Relaxed structures: Ca0.5Pb0.5HfO3/Ba0.5Ca0.5ZrO3 on Ca0.5Pb0.5HfO3(001)

Each layer is strained to the substrate's lattice, and an alloy is one ordered cell. In a superlattice, the layers' middles were held while the interfaces relaxed.

Bulk Ba0.5Ca0.5ZrO3, strained in its (001) plane, started from a⁻a⁻c⁺ tilts (Ba0.5Ca0.5ZrO3), relaxed in r2SCAN:
{"group": "Cmcm", "cell": {"a": 8.099, "b": 8.099, "c": 8.37}, "sites": [["Ba", "4c", 0, 0.0128, 0.25], ["Ca", "4c", 0, 0.4847, 0.75], ["O", "8e", 0.2066, 0, 0], ["O", "8f", 0, 0.3005, 0.0499], ["O", "8g", 0.2007, 0.2679, 0.75], ["Zr", "8d", 0.25, 0.25, 0]]}

Bulk Ba0.5Ca0.5ZrO3, strained in its (001) plane, started from a⁻a⁻c⁻ tilts (Ba0.5Ca0.5ZrO3), relaxed in r2SCAN:
{"group": "P2/c", "cell": {"a": 5.727, "b": 5.727, "c": 8.395, "beta": 90.02}, "sites": [["Ba", "2e", 0, 0.4996, 0.75], ["Ca", "2f", 0.5, 0.0158, 0.25], ["O", "2e", 0, 0.0326, 0.25], ["O", "2f", 0.5, 0.4352, 0.25], ["O", "4g", 0.2037, 0.2968, 0.5157], ["O", "4g", 0.3077, 0.1934, 0.9716], ["Zr", "2a", 0, 0, 0], ["Zr", "2b", 0.5, 0.5, 0]]}

A superlattice of the two layers (5 Ba, 13 Ca, 13 Hf, 72 O, 6 Pb and 11 Zr atoms), relaxed in r2SCAN:
120
Lattice="5.727 0 0 0 5.727 0 0 0 49.3589" pbc="T T T"
Hf 2.914 2.875 0.026
O 4.13 1.234 0.191
O 4.626 3.991 0.485
O 0.245 0.278 2.107
O 2.404 2.796 2.081
Ba 2.905 5.639 2.069
Ca 0.011 2.658 2.159
O 4.572 3.993 3.795
O 4.053 1.199 4.09
Zr 2.832 2.863 4.182
Zr 5.716 5.692 4.179
O 1.69 4.558 4.25
O 1.121 1.723 4.581
Ba 2.795 0.084 6.274
O 3.247 3.016 6.273
Ca 5.633 2.953 6.276
O 5.525 5.352 6.282
O 1.143 1.721 7.952
Zr 0 0 8.37
O 4.047 1.183 8.37
Zr 2.864 2.864 8.37
O 1.68 4.544 8.37
O 4.584 4.006 8.788
O 0.18 0.384 10.462
O 2.479 2.683 10.462
Ca 0.088 2.776 10.462
Ba 2.937 5.654 10.462
O 4.584 4.006 12.136
Zr 0 0 12.555
O 4.047 1.183 12.555
Zr 2.864 2.864 12.555
O 1.68 4.544 12.555
O 1.143 1.721 12.973
Ba 2.79 0.073 14.647
O 3.248 3.044 14.647
Ca 5.639 2.951 14.647
O 5.547 5.343 14.647
O 1.123 1.726 16.354
O 1.682 4.549 16.719
O 4.036 1.179 16.816
Zr 2.848 2.86 16.758
Zr 5.72 5.705 16.762
O 4.576 3.996 17.151
Ca 0.063 2.717 18.789
O 0.217 0.319 18.86
O 2.441 2.767 18.871
Ba 2.915 5.621 18.884
O 4.671 3.937 20.51
O 4 1.102 20.871
Zr 0.004 0.017 20.997
Zr 2.927 2.867 20.983
O 1.731 4.549 21.341
O 1.203 1.674 21.371
Ca 0.086 3.113 22.947
Ca 2.862 0.241 22.989
O 3.452 2.732 22.999
O 5.197 5.461 22.991
O 1.184 1.673 24.528
O 1.664 4.521 24.56
Hf 0.015 0.017 24.99
Hf 2.863 2.864 24.972
O 3.986 1.122 25.339
O 4.511 4.078 25.355
Pb 5.679 2.785 27.011
O 2.457 3.077 27.024
Ca 2.937 5.493 27.035
O 0.555 5.722 27.019
O 4.041 1.162 28.67
O 4.512 4.089 28.723
Hf 0.014 0.005 29.064
Hf 2.874 2.854 29.063
O 1.247 1.623 29.413
O 1.707 4.549 29.458
Ca 2.825 0.21 31.101
O 3.286 2.638 31.107
Pb 0.063 2.985 31.104
O 5.204 5.714 31.102
O 1.697 4.557 32.749
O 1.23 1.633 32.816
Hf 0 0 33.148
Hf 2.864 2.864 33.148
O 4.03 1.17 33.548
O 4.497 4.094 33.481
O 0.538 0.004 35.175
Pb 5.669 2.743 35.175
O 2.443 3.095 35.175
Ca 2.904 5.514 35.175
O 4.03 1.17 36.802
O 4.497 4.094 36.868
Hf 0 0 37.201
Hf 2.864 2.864 37.201
O 1.23 1.633 37.534
O 1.697 4.557 37.6
Ca 2.823 0.213 39.227
O 3.284 2.632 39.227
Pb 0.058 2.984 39.227
O 5.189 5.723 39.227
O 1.234 1.629 40.916
O 1.697 4.553 40.854
Hf 2.865 2.862 41.256
Hf 0.004 5.725 41.252
O 4.499 4.094 41.591
O 4.035 1.17 41.659
O 0.546 0.011 43.28
Pb 5.67 2.734 43.281
O 2.443 3.089 43.282
Ca 2.917 5.512 43.293
O 4.036 1.171 44.943
O 4.504 4.096 44.951
Hf 2.868 2.875 45.312
Hf 0.016 5.713 45.301
O 1.237 1.632 45.665
O 1.715 4.571 45.696
Ca 2.844 0.251 47.326
O 3.282 2.703 47.337
O 5.205 5.651 47.329
Pb 0.065 2.934 47.384
O 1.776 4.574 49.027
O 1.302 1.601 49.064
Zr 0.011 5.7 49.352
